Relaxed structures: Fm-3m Na2S(110) on Fd-3m Mg2GeO4(110)

3 cells of Na2S(110) on 2 of Mg2GeO4(110), with [1-1-2] along [001]; the film is strained by +3.6% and +3.6% in the plane and −2.1% along its normal. The learned potential PET-MAD placed the film on the substrate, for up to three pairs of terminations. DFT then relaxed up to 6 Å on each side of the interface, with the rest of the substrate held and the rest of the film rigid, and the same atoms of each slab alone.

The interface (28 Ge, 56 Mg, 48 Na, 112 O and 24 S atoms), relaxed in r2SCAN+rVV10:
268
Lattice="0 8.2208 0 -11.626 0 0 0 0 51.2" pbc="T T F"
O -6.101 0.49 6.641
O -0.288 0.49 6.641
Mg -7.894 8.115 6.713
Mg -2.081 8.115 6.713
O -9.129 1.212 6.974
O -3.316 1.212 6.974
O -10.111 7.002 8.24
O -7.237 6.987 8.224
O -4.298 7.002 8.24
O -1.424 6.987 8.224
Ge -11.488 8.104 8.175
Ge -5.675 8.104 8.175
Ge -8.827 2.208 8.314
Ge -3.014 2.208 8.314
O -7.392 3.234 8.31
O -1.579 3.234 8.31
O -10.192 3.309 8.366
O -4.379 3.309 8.366
Mg -10.186 5.15 8.709
Mg -7.297 5.1 8.652
Mg -4.373 5.15 8.709
Mg -1.484 5.1 8.652
O -11.584 0.932 9.649
O -5.771 0.932 9.649
Mg -5.872 2.958 9.598
Mg -0.059 2.958 9.598
Mg -8.691 7.283 9.688
Mg -2.878 7.283 9.688
O -8.711 1.078 9.768
O -2.898 1.078 9.768
O -5.85 5.124 9.911
O -0.037 5.124 9.911
O -8.718 5.2 9.94
O -2.905 5.2 9.94
Mg -10.166 1.031 11.207
Mg -7.264 1.029 11.213
Mg -4.353 1.031 11.207
Mg -1.452 1.029 11.213
O -10.188 3.066 11.241
O -7.254 3.061 11.234
O -4.375 3.066 11.241
O -1.441 3.061 11.234
O -10.169 7.21 11.234
O -7.273 7.224 11.236
O -4.356 7.21 11.234
O -1.46 7.224 11.236
Ge -8.723 4.057 11.301
Ge -2.91 4.057 11.301
Ge -5.819 6.214 11.304
Ge -0.006 6.214 11.304
O -8.72 1.026 12.699
O -5.813 1.03 12.699
O -2.906 1.026 12.699
O 0 1.03 12.699
Mg -5.813 3.083 12.702
Mg 0 3.083 12.702
O -8.72 5.14 12.704
O -5.813 5.136 12.704
O -2.906 5.14 12.704
O 0 5.136 12.704
Mg -8.72 7.193 12.702
Mg -2.906 7.193 12.702
Ge -5.813 0 14.155
Ge 0 0 14.155
Ge -8.72 2.055 14.155
Ge -2.906 2.055 14.155
O -10.175 3.085 14.155
O -7.263 3.085 14.155
O -4.362 3.085 14.155
O -1.45 3.085 14.155
Mg -10.173 5.138 14.155
Mg -7.266 5.138 14.155
Mg -4.36 5.138 14.155
Mg -1.453 5.138 14.155
O -10.17 7.191 14.155
O -7.269 7.191 14.155
O -4.357 7.191 14.155
O -1.456 7.191 14.155
O -8.72 1.026 15.611
O -5.813 1.03 15.611
O -2.906 1.026 15.611
O 0 1.03 15.611
Mg -5.813 3.083 15.608
Mg 0 3.083 15.608
O -8.72 5.14 15.606
O -5.813 5.136 15.606
O -2.906 5.14 15.606
O 0 5.136 15.606
Mg -8.72 7.193 15.608
Mg -2.906 7.193 15.608
Mg -10.173 1.028 17.061
Mg -7.266 1.028 17.061
Mg -4.36 1.028 17.061
Mg -1.453 1.028 17.061
O -10.175 3.081 17.061
O -7.263 3.081 17.061
O -4.362 3.081 17.061
O -1.45 3.081 17.061
Ge -8.72 4.11 17.061
Ge -2.906 4.11 17.061
Ge -5.813 6.166 17.061
Ge 0 6.166 17.061
O -10.17 7.195 17.061
O -7.269 7.195 17.061
O -4.357 7.195 17.061
O -1.456 7.195 17.061
O -8.72 1.026 18.512
O -5.813 1.03 18.512
O -2.906 1.026 18.512
O 0 1.03 18.512
Mg -5.813 3.083 18.515
Mg 0 3.083 18.515
O -8.72 5.14 18.517
O -5.813 5.136 18.517
O -2.906 5.14 18.517
O 0 5.136 18.517
Mg -8.72 7.193 18.515
Mg -2.906 7.193 18.515
Ge -5.813 0 19.968
Ge 0 0 19.968
Ge -8.72 2.055 19.968
Ge -2.906 2.055 19.968
O -10.175 3.085 19.968
O -7.263 3.085 19.968
O -4.362 3.085 19.968
O -1.45 3.085 19.968
Mg -10.173 5.138 19.968
Mg -7.266 5.138 19.968
Mg -4.36 5.138 19.968
Mg -1.453 5.138 19.968
O -10.17 7.191 19.968
O -7.269 7.191 19.968
O -4.357 7.191 19.968
O -1.456 7.191 19.968
O -8.72 1.026 21.424
O -5.813 1.03 21.424
O -2.906 1.026 21.424
O 0 1.03 21.424
Mg -5.813 3.083 21.421
Mg 0 3.083 21.421
O -8.72 5.14 21.419
O -5.813 5.136 21.419
O -2.906 5.14 21.419
O 0 5.136 21.419
Mg -8.72 7.193 21.421
Mg -2.906 7.193 21.421
Ge -8.742 4.084 22.84
Ge -5.778 6.194 22.831
O -4.342 7.212 22.84
Mg -10.18 1.035 22.905
Mg -7.274 1.039 22.876
Mg -4.364 1.027 22.889
Mg -1.457 1.024 22.888
O -10.193 3.071 22.857
O -7.269 3.093 22.897
O -4.356 3.082 22.894
O -1.446 3.07 22.873
Ge -2.892 4.104 22.884
Ge -0.006 6.172 22.861
O -10.185 7.209 22.858
O -7.252 7.19 22.901
O -1.454 7.196 22.882
O -8.775 5.181 24.247
O -8.69 1.041 24.336
O -2.924 1.004 24.324
O -5.751 5.145 24.267
O -2.873 5.143 24.34
O -0.037 5.148 24.308
Mg -8.765 7.227 24.32
O -5.875 1.023 24.378
O -0.027 0.966 24.419
Mg -0.01 3.037 24.412
Mg -5.793 3.057 24.435
Mg -2.874 7.18 24.357
Mg -7.256 5.21 25.431
O -4.439 7.106 25.598
Ge -2.913 2.113 25.724
Ge -8.62 2.223 25.723
O -10.084 3.144 25.651
O -1.517 3.166 25.707
Mg -10.237 5.077 25.672
Mg -4.327 5.112 25.726
O -10.164 7.071 25.744
O -4.34 3.136 25.796
O -7.246 3.35 25.803
Mg -1.389 5.125 25.833
Ge -5.892 8.144 25.779
O -7.372 7.109 25.901
O -1.508 7.129 25.934
Ge -0.019 8.116 25.861
O -8.436 1.389 27.204
Mg -9.038 7.82 27.201
O -5.457 0.515 27.334
O -2.761 1.285 27.263
Mg -3.619 7.77 27.295
O -11.253 0.537 27.432
Na -0.806 2.394 27.643
S -11.364 4.788 27.911
Na -4.854 2.552 27.969
S -4.127 5.509 28.26
Na -0.413 7.134 28.834
Na -9.769 1.719 28.919
Na -8.83 4.701 28.869
Na -6.123 7.623 29.092
S -8.71 7.27 29.468
Na -0.233 4.069 30.765
Na -3.891 6.258 30.979
S -5.055 0.968 31.19
S -8.986 3.464 31.211
Na -7.896 0.858 31.31
Na -6.148 3.538 31.322
S -1.206 6.555 31.372
Na -2.351 0.809 31.465
Na -10.023 6.304 31.477
Na -9.923 2.308 33.48
Na -4.087 2.342 33.479
S -1.192 2.326 33.48
Na -2.172 5.048 33.48
Na -7.963 5.082 33.479
S -5.068 5.066 33.48
S -8.943 7.807 33.48
Na -6.048 7.789 33.48
Na -0.212 7.823 33.479
Na -2.172 0.938 35.723
Na -7.963 0.972 35.722
S -5.068 0.956 35.722
S -8.943 3.696 35.722
Na -6.048 3.678 35.723
Na -0.212 3.712 35.722
Na -9.923 6.419 35.723
S -1.192 6.437 35.722
Na -4.087 6.452 35.722
Na -9.923 2.308 37.965
Na -4.087 2.342 37.965
S -1.192 2.326 37.965
Na -2.172 5.048 37.965
Na -7.963 5.082 37.965
S -5.068 5.066 37.965
S -8.943 7.807 37.965
Na -6.048 7.789 37.965
Na -0.212 7.823 37.965
Na -2.172 0.938 40.208
Na -7.963 0.972 40.207
S -5.068 0.956 40.208
S -8.943 3.696 40.208
Na -6.048 3.678 40.208
Na -0.212 3.712 40.207
Na -9.923 6.419 40.208
S -1.192 6.437 40.208
Na -4.087 6.452 40.207
Na -9.922 2.308 42.429
Na -4.089 2.341 42.43
Na -2.171 5.048 42.429
Na -7.964 5.082 42.43
Na -6.047 7.788 42.429
Na -0.213 7.822 42.43
S -1.192 2.327 42.519
S -5.067 5.067 42.519
S -8.943 7.807 42.519
Na -2.271 0.796 44.612
S -5.066 0.953 44.59
Na -7.866 1.108 44.615
Na -6.146 3.536 44.612
S -8.941 3.694 44.59
Na -0.115 3.848 44.615
Na -10.021 6.276 44.612
S -1.19 6.434 44.59
Na -3.991 6.588 44.615

The strained slab of Fm-3m Na2S(110) alone (48 Na and 24 S atoms), relaxed in r2SCAN+rVV10:
72
Lattice="0 8.2208 0 -11.626 0 0 0 0 28.8" pbc="T T F"
Na -10.016 2.18 6.631
Na -3.985 2.491 6.629
Na -2.265 4.92 6.631
Na -7.861 5.232 6.629
Na -6.14 7.66 6.631
Na -0.11 7.972 6.629
S -1.185 2.337 6.654
S -5.061 5.077 6.654
S -8.936 7.817 6.654
S -5.062 0.97 8.726
S -8.937 3.711 8.726
S -1.187 6.451 8.726
Na -7.957 0.985 8.814
Na -2.166 0.951 8.814
Na -6.041 3.691 8.814
Na -0.206 3.725 8.814
Na -9.917 6.432 8.814
Na -4.082 6.465 8.814
Na -9.918 2.322 11.036
S -1.187 2.34 11.036
Na -4.082 2.356 11.035
Na -7.958 5.096 11.035
S -5.063 5.08 11.036
Na -2.167 5.062 11.036
S -8.938 7.821 11.036
Na -6.043 7.803 11.036
Na -0.207 7.837 11.035
Na -7.958 0.986 13.278
S -5.063 0.97 13.278
Na -2.167 0.952 13.279
S -8.938 3.71 13.278
Na -6.043 3.692 13.279
Na -0.207 3.726 13.278
Na -9.918 6.433 13.279
Na -4.082 6.466 13.278
S -1.187 6.45 13.278
Na -9.918 2.322 15.521
S -1.187 2.34 15.521
Na -4.082 2.356 15.521
Na -7.958 5.096 15.521
S -5.063 5.08 15.521
Na -2.167 5.062 15.521
S -8.938 7.821 15.521
Na -6.043 7.803 15.521
Na -0.207 7.837 15.521
Na -7.958 0.986 17.763
S -5.063 0.97 17.764
Na -2.167 0.952 17.764
S -8.938 3.71 17.764
Na -6.043 3.692 17.764
Na -0.207 3.726 17.763
Na -9.918 6.433 17.764
Na -4.082 6.466 17.763
S -1.187 6.45 17.764
Na -9.917 2.322 19.985
Na -4.084 2.355 19.986
Na -7.959 5.096 19.986
Na -2.166 5.062 19.985
Na -6.042 7.802 19.985
Na -0.208 7.836 19.986
S -1.187 2.341 20.075
S -5.062 5.081 20.075
S -8.938 7.821 20.075
S -5.061 0.967 22.146
S -8.936 3.708 22.146
S -1.185 6.448 22.146
Na -2.265 0.81 22.168
Na -7.861 1.122 22.171
Na -6.141 3.55 22.168
Na -0.11 3.862 22.171
Na -10.016 6.29 22.168
Na -3.986 6.602 22.171

The interface (28 Ge, 56 Mg, 48 Na, 112 O and 24 S atoms), relaxed in r2SCAN+rVV10:
268
Lattice="0 8.2208 0 -11.626 0 0 0 0 51.2" pbc="T T F"
O -8.719 1.043 6.771
O -2.906 1.043 6.771
Mg -8.721 7.395 6.798
Mg -2.908 7.395 6.798
O -8.722 5.51 6.859
O -2.909 5.51 6.859
Ge -8.721 2.056 8.152
Ge -2.908 2.056 8.152
Mg -10.037 5.014 8.173
Mg -7.405 5.012 8.171
Mg -4.224 5.014 8.173
Mg -1.592 5.012 8.171
O -10.215 7.191 8.174
O -7.223 7.188 8.173
O -4.402 7.191 8.174
O -1.41 7.188 8.173
O -10.149 3.071 8.256
O -7.294 3.071 8.258
O -4.336 3.071 8.256
O -1.481 3.071 8.258
Ge -5.813 8.011 8.643
Ge 0 8.011 8.643
Mg -5.814 3.098 9.55
Mg -0.001 3.098 9.55
O -5.815 5.191 9.578
O -0.002 5.191 9.578
O -8.72 0.982 9.685
O -2.907 0.982 9.685
O -8.72 5.163 9.73
O -2.907 5.163 9.73
Mg -8.721 7.173 9.682
Mg -2.908 7.173 9.682
O -5.814 1.071 9.761
O -0.001 1.071 9.761
O -10.188 3.105 11.146
O -7.252 3.105 11.145
O -4.375 3.105 11.146
O -1.439 3.105 11.145
Ge -8.72 4.101 11.137
Ge -2.907 4.101 11.137
Ge -5.815 6.112 11.12
Ge -0.002 6.112 11.12
O -10.208 7.195 11.095
O -7.233 7.195 11.095
O -4.395 7.195 11.095
O -1.42 7.195 11.095
Mg -10.137 1.073 11.152
Mg -7.302 1.074 11.152
Mg -4.324 1.073 11.152
Mg -1.489 1.074 11.152
O -8.72 1.026 12.588
O -5.813 1.03 12.588
O -2.906 1.026 12.588
O 0 1.03 12.588
Mg -5.813 3.083 12.591
Mg 0 3.083 12.591
O -8.72 5.14 12.593
O -5.813 5.136 12.593
O -2.906 5.14 12.593
O 0 5.136 12.593
Mg -8.72 7.193 12.591
Mg -2.906 7.193 12.591
Ge -5.813 0 14.044
Ge 0 0 14.044
Ge -8.72 2.055 14.044
Ge -2.906 2.055 14.044
O -10.175 3.085 14.044
O -7.263 3.085 14.044
O -4.362 3.085 14.044
O -1.45 3.085 14.044
Mg -10.173 5.138 14.044
Mg -7.266 5.138 14.044
Mg -4.36 5.138 14.044
Mg -1.453 5.138 14.044
O -10.17 7.191 14.044
O -7.269 7.191 14.044
O -4.357 7.191 14.044
O -1.456 7.191 14.044
O -8.72 1.026 15.5
O -5.813 1.03 15.5
O -2.906 1.026 15.5
O 0 1.03 15.5
Mg -5.813 3.083 15.497
Mg 0 3.083 15.497
O -8.72 5.14 15.494
O -5.813 5.136 15.494
O -2.906 5.14 15.494
O 0 5.136 15.494
Mg -8.72 7.193 15.497
Mg -2.906 7.193 15.497
Mg -10.173 1.028 16.95
Mg -7.266 1.028 16.95
Mg -4.36 1.028 16.95
Mg -1.453 1.028 16.95
O -10.175 3.081 16.95
O -7.263 3.081 16.95
O -4.362 3.081 16.95
O -1.45 3.081 16.95
Ge -8.72 4.11 16.95
Ge -2.906 4.11 16.95
Ge -5.813 6.166 16.95
Ge 0 6.166 16.95
O -10.17 7.195 16.95
O -7.269 7.195 16.95
O -4.357 7.195 16.95
O -1.456 7.195 16.95
O -8.72 1.026 18.401
O -5.813 1.03 18.401
O -2.906 1.026 18.401
O 0 1.03 18.401
Mg -5.813 3.083 18.404
Mg 0 3.083 18.404
O -8.72 5.14 18.406
O -5.813 5.136 18.406
O -2.906 5.14 18.406
O 0 5.136 18.406
Mg -8.72 7.193 18.404
Mg -2.906 7.193 18.404
Ge -5.813 0 19.857
Ge 0 0 19.857
Ge -8.72 2.055 19.857
Ge -2.906 2.055 19.857
O -10.175 3.085 19.857
O -7.263 3.085 19.857
O -4.362 3.085 19.857
O -1.45 3.085 19.857
Mg -10.173 5.138 19.857
Mg -7.266 5.138 19.857
Mg -4.36 5.138 19.857
Mg -1.453 5.138 19.857
O -10.17 7.191 19.857
O -7.269 7.191 19.857
O -4.357 7.191 19.857
O -1.456 7.191 19.857
O -8.72 1.026 21.313
O -5.813 1.03 21.313
O -2.906 1.026 21.313
O 0 1.03 21.313
Mg -5.813 3.083 21.31
Mg 0 3.083 21.31
O -8.72 5.14 21.307
O -5.813 5.136 21.307
O -2.906 5.14 21.307
O 0 5.136 21.307
Mg -8.72 7.193 21.31
Mg -2.906 7.193 21.31
Mg -10.176 1.03 22.735
Mg -7.3 1.048 22.741
Mg -4.326 1.077 22.728
Ge -8.716 4.089 22.746
Mg -1.434 1.05 22.798
O -10.169 3.071 22.763
O -7.242 3.07 22.785
O -4.372 3.12 22.791
O -1.448 3.078 22.767
Ge -2.89 4.111 22.761
Ge -5.821 6.098 22.791
Ge -0.021 6.158 22.763
O -10.19 7.192 22.765
O -7.233 7.195 22.828
O -4.406 7.19 22.846
O -1.453 7.233 22.77
O -8.613 5.113 24.132
O -11.541 1.048 24.233
O -8.756 0.954 24.213
O -2.923 1.002 24.209
O -5.807 1.074 24.15
O -2.893 5.193 24.161
O -0.096 5.188 24.198
Mg -8.807 7.042 24.224
Mg -11.611 3.175 24.326
Mg -2.812 7.215 24.265
Mg -5.856 3.078 24.385
O -5.821 5.187 24.367
Ge -5.807 7.941 25.184
Ge -8.969 2.093 25.583
O -10.141 3.358 25.643
Mg -1.443 5.131 25.636
Ge -11.291 8.189 25.614
Ge -2.925 2.085 25.655
O -4.376 3.11 25.7
O -1.501 3.113 25.667
Mg -7.476 4.967 25.697
Mg -4.153 5.057 25.701
O -4.371 7.199 25.723
O -7.271 7.267 25.711
O -7.427 2.921 25.796
O -10.139 6.837 25.786
O -1.212 7.418 25.944
O -10.021 0.918 26.645
Mg -10.113 4.99 26.709
O -2.745 5.46 26.986
O -3.002 1.21 27.156
Mg -2.949 7.433 27.217
Mg -8.676 7.509 27.155
O -8.331 5.53 27.37
Na -2.319 3.445 28.101
Na -4.736 1.37 28.681
S -7.674 0.911 28.792
Na -10.536 1.452 28.814
Na -8.32 3.797 28.826
S -11.272 4.155 28.776
Na -6.574 6.502 28.945
Na -1.401 6.137 29.337
S -3.997 7.094 29.364
S -3.622 2.709 31.016
S -11.449 8.089 31.006
Na -6.501 2.492 31.118
Na -0.781 2.691 31.052
Na -10.322 5.382 31.052
Na -8.549 7.979 31.116
Na -2.68 0.114 31.249
S -7.518 5.186 31.15
Na -4.622 5.265 31.16
Na -10.42 1.225 33.345
S -7.526 1.209 33.345
Na -4.63 1.191 33.346
S -11.401 3.949 33.345
Na -8.505 3.931 33.346
Na -2.67 3.965 33.345
Na -6.545 6.705 33.345
S -3.65 6.689 33.345
Na -0.755 6.671 33.346
Na -6.545 2.595 35.587
S -3.65 2.579 35.588
Na -0.755 2.561 35.588
Na -10.42 5.335 35.587
S -7.526 5.319 35.588
Na -4.63 5.301 35.588
Na -8.505 8.041 35.588
S -11.401 8.059 35.588
Na -2.67 8.075 35.587
Na -10.42 1.225 37.83
S -7.526 1.209 37.831
Na -4.63 1.191 37.831
S -11.401 3.949 37.831
Na -8.505 3.931 37.831
Na -2.67 3.965 37.83
Na -6.545 6.705 37.83
S -3.65 6.689 37.831
Na -0.755 6.671 37.831
Na -6.545 2.595 40.073
S -3.65 2.579 40.073
Na -0.755 2.561 40.074
Na -10.42 5.335 40.073
S -7.526 5.319 40.073
Na -4.63 5.301 40.074
Na -8.505 8.041 40.074
S -11.401 8.059 40.073
Na -2.67 8.075 40.073
Na -10.422 1.224 42.295
Na -4.629 1.19 42.294
Na -8.504 3.93 42.294
Na -2.671 3.964 42.295
Na -6.547 6.705 42.295
Na -0.754 6.671 42.294
S -7.525 1.209 42.384
S -11.4 3.95 42.384
S -3.65 6.69 42.384
Na -0.853 2.418 44.478
S -3.648 2.576 44.456
Na -6.448 2.731 44.481
Na -4.728 5.159 44.478
S -7.523 5.317 44.456
Na -10.324 5.471 44.481
Na -8.604 7.899 44.478
S -11.399 8.057 44.456
Na -2.573 8.211 44.481
